Relaxed point defects in Sc4In2O9 (P-3c1)

Each is one defect in a periodic cell, named by the atoms that it adds and removes. Nearby atoms may have rearranged, and its site needn't be the most stable one. Unless it was free, the lattice is the bulk crystal's, which may come from another functional.

One interstitial Mg atom (In12MgO54Sc24), relaxed in r2SCAN with the lattice free:
91
Lattice="0 0 -14.561 8.1 4.6765 -14.561 8.1 -4.6765 14.561" pbc="T T T"
O 9.247 3.109 -23.105
Sc 10.768 3.109 -21.582
O 7.277 2.906 -20.695
Sc 13.485 1.521 -19.168
Sc 8.147 1.567 -19.168
O 8.957 3.258 -18.251
O 11.627 1.441 -18.227
O 6.351 1.446 -18.049
Sc 10.789 3.115 -17.304
O 9.972 1.762 -15.792
O 6.994 3.109 -15.767
O 4.563 1.787 -15.739
Sc 13.522 1.542 -14.916
Sc 8.111 1.589 -14.916
Sc 10.795 3.108 -14.261
O 3.455 0.162 -13.431
O 8.872 0.175 -13.415
O 14.269 0.167 -13.394
O 6.514 1.611 -13.431
O 11.917 1.59 -13.415
O 8.928 2.923 -13.394
In 5.403 0.003 -12.612
In 10.803 0.003 -12.548
Sc 8.108 1.554 -11.874
O 1.675 0.015 -10.953
O 7.056 -0.012 -11.041
O 12.473 -0.023 -10.999
O 4.589 1.443 -11.041
O 9.991 1.463 -10.999
O 7.277 3.226 -10.953
Sc 5.382 3.08 -10.084
Mg 5.403 0.003 -9.848
In 10.803 0.003 -9.474
O 11.909 -1.587 -8.601
O 8.873 -0.159 -8.601
O 11.627 1.756 -8.601
O 6.375 -1.474 -8.508
O 14.27 -0.202 -8.544
O 3.638 -0.1 -8.508
O 6.196 1.584 -8.508
Sc 8.173 1.545 -7.667
Sc 13.453 1.51 -7.667
In 5.403 0.003 -7.212
Sc 8.131 -1.579 -7.021
Sc 13.51 -1.519 -7.021
O 4.434 -2.042 -6.189
O 7.659 0.187 -6.189
O 4.116 1.866 -6.189
O 9.903 -1.731 -6.114
O 12.755 0.091 -6.114
O 1.953 0.175 -6.134
O 9.751 1.65 -6.114
In 10.803 0.003 -5.251
In 5.403 0.003 -4.734
Sc 10.776 -3.078 -4.607
O 8.907 -3.223 -3.69
O 11.636 -1.43 -3.666
O 9.145 -0.001 -3.666
O 14.545 -0.025 -3.69
O 6.178 -1.539 -3.488
O 3.68 0.103 -3.488
Sc 8.115 -1.564 -2.743
Sc 13.505 -1.541 -2.743
In 10.803 0.003 -2.128
In 5.403 0.003 -1.859
O 7.297 -2.928 -1.206
O 4.278 -1.616 -1.178
O 9.695 -1.595 -1.231
O 1.918 -0.172 -1.206
O 7.367 -0.161 -1.178
O 12.741 -0.157 -1.231
Sc 10.776 -3.121 -0.355
Sc 8.119 -1.556 0.3
Sc 13.496 -1.542 0.3
O 6.24 -1.763 1.13
O 11.62 -1.755 1.146
O 9.212 -3.08 1.167
In 8.103 -4.673 2.05
Sc 5.394 -3.114 2.687
Sc 10.808 -3.106 2.687
O 4.563 -1.421 3.52
O 7.257 -3.231 3.608
O 9.945 -1.43 3.562
Sc 2.749 -1.553 4.477
Sc 8.078 -1.516 4.477
In 8.103 -4.673 5.134
O 8.892 -2.897 6.017
Sc 10.783 -3.045 6.894
O 6.98 -3.07 8.427
In 8.103 -4.673 9.309
In 8.103 -4.673 12.427
